Relaxed point defects in SiO2 (P3221)

Each is one defect in a periodic cell, named by the atoms that it adds and removes. Nearby atoms may have rearranged, and its site needn't be the most stable one. Unless it was free, the lattice is the bulk crystal's, which may come from another functional.

One interstitial Mg atom (MgO48Si24, charge +2), loosely relaxed in r2SCAN:
73
Lattice="-4.9231 -8.527 0 -9.8461 0 0 0 0 -10.8369" pbc="T T T"
Si -3.612 -6.206 -10.813
O -7.053 -5.951 -10.207
O -4.689 -1.972 -10.193
O -9.535 -1.809 -10.196
O -12.049 -5.806 -10.115
Mg -9.866 -8.522 -9.975
O -4.607 -6.715 -9.654
O -9.598 -6.556 -9.654
O -7.142 -2.74 -9.738
O -2.141 -2.571 -9.663
Si -6.059 -6.456 -9.017
Si -3.579 -2.361 -9.01
Si -8.546 -2.328 -9.036
Si -11.074 -6.284 -8.947
O -11.398 -7.853 -8.525
O -6.615 -7.835 -8.401
O -9.131 -3.639 -8.318
O -4.028 -3.631 -8.178
O -3.672 -0.916 -8.214
O -8.307 -1.137 -7.982
O -6.017 -5.327 -7.875
O -11.018 -5.321 -7.697
Si -12.373 -8.489 -7.31
Si -7.626 -8.437 -7.3
Si -5.087 -4.262 -7.107
Si -10.026 -4.182 -7.086
O -13.325 -7.33 -6.734
O -8.604 -7.307 -6.699
O -6.009 -3.072 -6.548
O -10.935 -3.018 -6.477
O -1.888 -0.611 -6.111
O -6.499 -0.533 -6.149
O -9.092 -4.833 -5.957
O -4.247 -4.961 -5.927
Si -13.522 -6.384 -5.419
Si -8.596 -6.276 -5.436
Si -6.083 -1.918 -5.418
Si -1.214 -1.871 -5.349
O -7.103 -6.137 -4.856
O -12.095 -6.181 -4.707
O -4.634 -1.7 -4.749
O -9.614 -1.523 -4.712
O -4.709 -7.04 -4.347
O -9.568 -6.826 -4.27
O -7.155 -2.351 -4.301
O -2.169 -2.365 -4.15
Si -6.134 -6.66 -3.681
Si -11.015 -6.61 -3.598
Si -8.595 -2.156 -3.615
Si -3.667 -2.241 -3.577
O -9.16 -3.577 -3.094
O -4.152 -3.682 -3.047
O -11.424 -7.995 -2.862
O -6.822 -7.908 -2.912
O -10.938 -5.451 -2.472
O -5.965 -5.527 -2.548
O -8.422 -1.191 -2.308
O -3.689 -1.209 -2.313
Si -5.081 -4.353 -1.927
Si -10.012 -4.264 -1.915
Si -2.702 -0.084 -1.72
Si -7.463 -0.047 -1.715
O -6.094 -3.237 -1.308
O -10.935 -3.188 -1.153
O -13.235 -7.403 -1.027
O -8.602 -7.615 -0.794
O -8.959 -4.898 -0.836
O -4.181 -4.89 -0.697
O -1.687 -0.683 -0.623
O -6.486 -0.7 -0.508
Si -6.161 -2.265 -0.064
Si -8.498 -6.16 -0.002
Si -10.983 -2.065 -0.005

One interstitial Mg atom (MgO48Si24), loosely relaxed in r2SCAN:
73
Lattice="-4.9231 -8.527 0 -9.8461 0 0 0 0 -10.8369" pbc="T T T"
Si -3.615 -6.211 -10.749
O -7.146 -6.048 -10.245
O -9.668 -1.758 -10.181
Mg -9.911 -8.364 -10.022
O -12.069 -5.858 -10.015
O -4.85 -1.891 -10.047
O -7.299 -2.782 -9.772
O -2.284 -2.521 -9.802
O -4.668 -6.729 -9.656
O -9.543 -6.398 -9.278
Si -6.17 -6.508 -9.08
Si -8.685 -2.347 -9.053
Si -3.651 -2.36 -9.003
Si -11.055 -6.277 -8.832
O -11.416 -7.895 -8.5
O -6.616 -7.913 -8.4
O -4.1 -3.72 -8.311
O -9.306 -3.602 -8.286
O -8.367 -1.167 -7.999
O -3.599 -1.104 -7.972
O -6.078 -5.402 -7.882
O -11.206 -5.327 -7.546
Si -7.463 -0.026 -7.339
Si -7.552 -8.519 -7.246
Si -5.108 -4.329 -7.185
Si -10.102 -4.243 -7.038
O -13.294 -7.356 -6.781
O -8.52 -7.414 -6.595
O -5.996 -3.14 -6.558
O -10.972 -3.099 -6.341
O -6.559 -0.632 -6.15
O -1.704 -0.609 -6.081
O -4.176 -4.954 -6.03
O -9.051 -4.905 -6.009
Si -13.406 -6.353 -5.516
Si -8.526 -6.313 -5.407
Si -6.063 -1.99 -5.423
Si -1.155 -1.894 -5.278
O -11.981 -6.153 -4.803
O -7.042 -6.136 -4.805
O -4.608 -1.726 -4.784
O -9.517 -1.662 -4.694
O -4.558 -7.005 -4.449
O -9.529 -6.834 -4.259
O -7.074 -2.432 -4.247
O -2.145 -2.325 -4.093
Si -5.967 -6.7 -3.727
Si -10.975 -6.566 -3.607
Si -8.521 -2.234 -3.553
Si -3.641 -2.122 -3.546
O -6.374 -8.158 -3.156
O -11.451 -7.932 -2.869
O -9.028 -3.631 -2.937
O -4.106 -3.52 -2.906
O -5.723 -5.545 -2.625
O -10.961 -5.364 -2.542
O -3.653 -0.941 -2.44
O -8.409 -1.16 -2.339
Si -7.447 -8.392 -1.944
Si -5.02 -4.335 -1.871
Si -10.005 -4.285 -1.803
O -7.948 -6.89 -1.707
Si -7.478 -0.009 -1.719
O -6.081 -3.273 -1.23
O -10.955 -3.093 -1.236
O -13.252 -7.375 -1.018
O -1.734 -0.573 -0.699
O -9.204 -4.965 -0.604
O -4.127 -4.864 -0.635
O -6.582 -0.731 -0.52
Si -8.594 -6.475 -0.164
Si -1.238 -1.976 -0.089
Si -6.248 -2.261 -0.016

One interstitial Mg atom (MgO48Si24, charge -2), loosely relaxed in r2SCAN:
73
Lattice="-4.9231 -8.527 0 -9.8461 0 0 0 0 -10.8369" pbc="T T T"
Si -8.651 -6.238 -10.769
Si -6.177 -2.003 -10.802
Mg -9.346 -0.243 -10.41
O -4.657 -1.842 -10.216
O -12.187 -5.94 -10.058
O -7.233 -5.972 -10.046
O -4.737 -6.856 -9.762
O -2.203 -2.626 -9.79
O -9.702 -6.759 -9.668
O -7.095 -2.52 -9.593
Si -3.629 -2.343 -9.089
Si -11.146 -6.485 -8.981
Si -6.106 -6.502 -9.013
Si -8.523 -2.016 -8.821
O -6.53 -7.961 -8.419
O -9.203 -3.508 -8.414
O -11.614 -7.887 -8.315
O -4.122 -3.672 -8.325
O -3.491 -1.19 -7.958
O -10.971 -5.38 -7.806
O -5.981 -5.426 -7.806
O -7.957 -1.574 -7.274
Si -2.59 -0.04 -7.293
Si -10.017 -4.202 -7.233
Si -5.016 -4.307 -7.141
Si -7.37 -0.1 -7.042
O -8.408 -7.32 -6.821
O -10.947 -3.12 -6.462
O -13.392 -7.602 -6.425
O -5.863 -3.168 -6.387
O -4.043 -5.028 -6.066
O -9.049 -4.872 -6.107
O -1.779 -0.639 -6.026
O -6.197 -0.447 -5.966
Si -8.537 -6.302 -5.574
Si -13.45 -6.405 -5.339
Si -1.175 -1.976 -5.332
Si -5.975 -1.927 -5.342
O -7.099 -6.076 -4.869
O -12.008 -6.238 -4.674
O -4.521 -1.8 -4.67
O -9.597 -1.624 -4.686
O -9.51 -7.023 -4.54
O -4.697 -6.79 -4.218
O -7.101 -2.264 -4.235
O -2.124 -2.509 -4.134
Si -10.825 -6.672 -3.646
Si -6.166 -6.524 -3.632
Si -3.59 -2.328 -3.485
Si -8.509 -1.91 -3.515
O -6.709 -7.887 -2.946
O -10.358 -5.312 -2.931
O -4.175 -3.701 -2.891
O -11.076 -8.041 -2.84
O -8.948 -3.201 -2.668
O -8.449 -0.6 -2.585
O -6.161 -5.358 -2.52
O -3.554 -1.214 -2.316
Si -9.95 -4.187 -1.884
O -12.524 -6.473 -1.76
Si -5.191 -4.293 -1.765
Si -12.349 -8.145 -1.712
Si -2.652 -0.016 -1.747
O -11.317 -3.411 -1.396
O -6.102 -3.107 -1.163
O -8.457 -7.413 -1.035
O -9.179 -4.913 -0.657
O -1.657 -0.712 -0.658
O -4.4 -5.013 -0.582
O -6.647 -0.595 -0.591
Si -13.39 -6.419 -0.278
Si -11.114 -2.285 -0.234
O -9.556 -2.187 -0.029

One interstitial Mg atom (MgO48Si24, charge -1, atomic moments summing to 0.5 μB), loosely relaxed in r2SCAN:
73
Lattice="-4.9231 -8.527 0 -9.8461 0 0 0 0 -10.8369" pbc="T T T"
Si -8.634 -6.295 -10.737
Mg -9.496 -0.104 -10.584
O -9.609 -2.166 -10.49
O -4.667 -1.788 -10.187
O -7.245 -5.978 -9.988
O -12.18 -5.883 -10.027
O -9.718 -6.789 -9.662
O -4.732 -6.8 -9.741
O -2.272 -2.669 -9.735
O -7.129 -2.478 -9.712
Si -11.153 -6.487 -8.969
Si -6.107 -6.513 -8.973
Si -3.696 -2.34 -9.035
Si -8.586 -2.151 -9.022
O -6.482 -8.028 -8.46
O -11.676 -7.891 -8.351
O -9.174 -3.59 -8.45
O -4.25 -3.653 -8.304
O -3.489 -1.199 -7.912
O -10.946 -5.417 -7.765
O -6.024 -5.475 -7.734
O -8.276 -1.431 -7.529
Si -2.543 -0.057 -7.297
Si -9.978 -4.24 -7.221
Si -5.097 -4.31 -7.096
Si -7.506 -0.08 -7.114
O -8.325 -7.304 -6.854
O -13.457 -7.54 -6.455
O -10.872 -3.112 -6.484
O -5.99 -3.189 -6.356
O -8.98 -4.873 -6.109
O -4.087 -4.974 -6.023
O -1.714 -0.638 -6.037
O -6.389 -0.547 -6.034
Si -8.481 -6.314 -5.59
Si -13.46 -6.364 -5.342
Si -10.976 -1.982 -5.342
Si -6.025 -1.943 -5.312
O -7.073 -6.104 -4.83
O -11.99 -6.194 -4.737
O -4.545 -1.764 -4.705
O -9.504 -7.058 -4.618
O -9.567 -1.642 -4.649
O -4.647 -6.772 -4.17
O -2.122 -2.515 -4.18
O -7.084 -2.262 -4.14
Si -10.807 -6.67 -3.736
Si -6.126 -6.525 -3.597
Si -3.587 -2.318 -3.539
Si -8.504 -1.908 -3.454
O -11.121 -8.037 -2.952
O -10.317 -5.328 -2.983
O -6.641 -7.895 -2.898
O -4.161 -3.697 -2.945
O -8.937 -3.18 -2.572
O -6.147 -5.347 -2.496
O -8.469 -0.606 -2.495
O -3.501 -1.239 -2.331
Si -9.908 -4.26 -1.89
Si -5.162 -4.262 -1.792
Si -12.306 -8.11 -1.749
O -12.428 -6.451 -1.703
Si -2.596 -0.059 -1.737
O -11.207 -3.445 -1.296
O -6.047 -3.041 -1.213
O -8.394 -7.496 -0.965
O -9.133 -4.978 -0.67
O -1.558 -0.782 -0.664
O -4.351 -4.95 -0.601
O -6.574 -0.512 -0.627
Si -13.361 -6.355 -0.265
Si -11.143 -2.345 -0.123
Si -6.136 -1.937 -0.028

One interstitial Mg atom (MgO48Si24, charge +1, atomic moments summing to 0.3 μB), loosely relaxed in r2SCAN:
73
Lattice="-4.9231 -8.527 0 -9.8461 0 0 0 0 -10.8369" pbc="T T T"
Si -3.683 -6.23 -10.82
O -9.623 -1.709 -10.189
O -7.139 -5.917 -10.108
O -4.799 -2.112 -10.072
O -12.187 -5.758 -10.049
O -9.704 -6.536 -9.81
O -7.268 -2.751 -9.77
Mg -4.85 -0.061 -9.767
O -4.702 -6.8 -9.717
O -2.184 -2.593 -9.747
Si -8.636 -2.281 -9.057
Si -6.118 -6.52 -9.003
Si -11.11 -6.277 -9.001
Si -3.587 -2.457 -9.004
O -11.401 -7.852 -8.544
O -6.623 -7.917 -8.376
O -9.224 -3.579 -8.324
O -3.951 -3.781 -8.197
O -8.342 -1.111 -7.985
O -3.661 -1.118 -8.038
O -5.966 -5.434 -7.818
O -10.989 -5.373 -7.701
Si -12.355 -8.495 -7.328
Si -2.688 -0.019 -7.269
Si -5.029 -4.337 -7.108
Si -10.022 -4.223 -7.085
O -8.595 -7.411 -6.673
O -13.257 -7.323 -6.704
O -5.937 -3.116 -6.579
O -10.942 -3.128 -6.373
O -6.463 -0.58 -6.203
O -1.817 -0.66 -6.083
O -8.997 -4.885 -6.038
O -4.183 -4.962 -5.888
Si -8.526 -6.319 -5.465
Si -6.023 -1.951 -5.461
Si -13.417 -6.37 -5.393
Si -1.186 -1.923 -5.303
O -7.01 -6.207 -4.934
O -4.586 -1.703 -4.778
O -11.987 -6.151 -4.694
O -9.566 -1.564 -4.727
O -4.585 -7.028 -4.318
O -9.484 -6.786 -4.254
O -7.096 -2.373 -4.337
O -2.145 -2.379 -4.094
Si -6.053 -6.697 -3.728
Si -10.919 -6.565 -3.555
Si -8.526 -2.155 -3.63
Si -3.65 -2.193 -3.551
O -9.077 -3.565 -3.072
O -6.648 -8.017 -3.023
O -4.173 -3.616 -3.001
O -11.346 -7.947 -2.828
O -5.972 -5.517 -2.625
O -10.859 -5.392 -2.443
O -8.361 -1.145 -2.368
O -3.683 -1.095 -2.353
Si -5.128 -4.344 -1.939
Si -9.977 -4.168 -1.874
Si -7.604 -8.475 -1.795
Si -7.405 -0.032 -1.709
O -8.426 -7.166 -1.28
O -6.156 -3.256 -1.305
O -10.941 -3.03 -1.257
O -13.205 -7.392 -1.045
O -4.252 -4.922 -0.715
O -9.004 -4.69 -0.678
O -1.737 -0.556 -0.627
O -6.507 -0.736 -0.5
Si -8.521 -6.095 -0.066
Si -1.206 -1.962 -0.051
Si -6.22 -2.292 -0.042
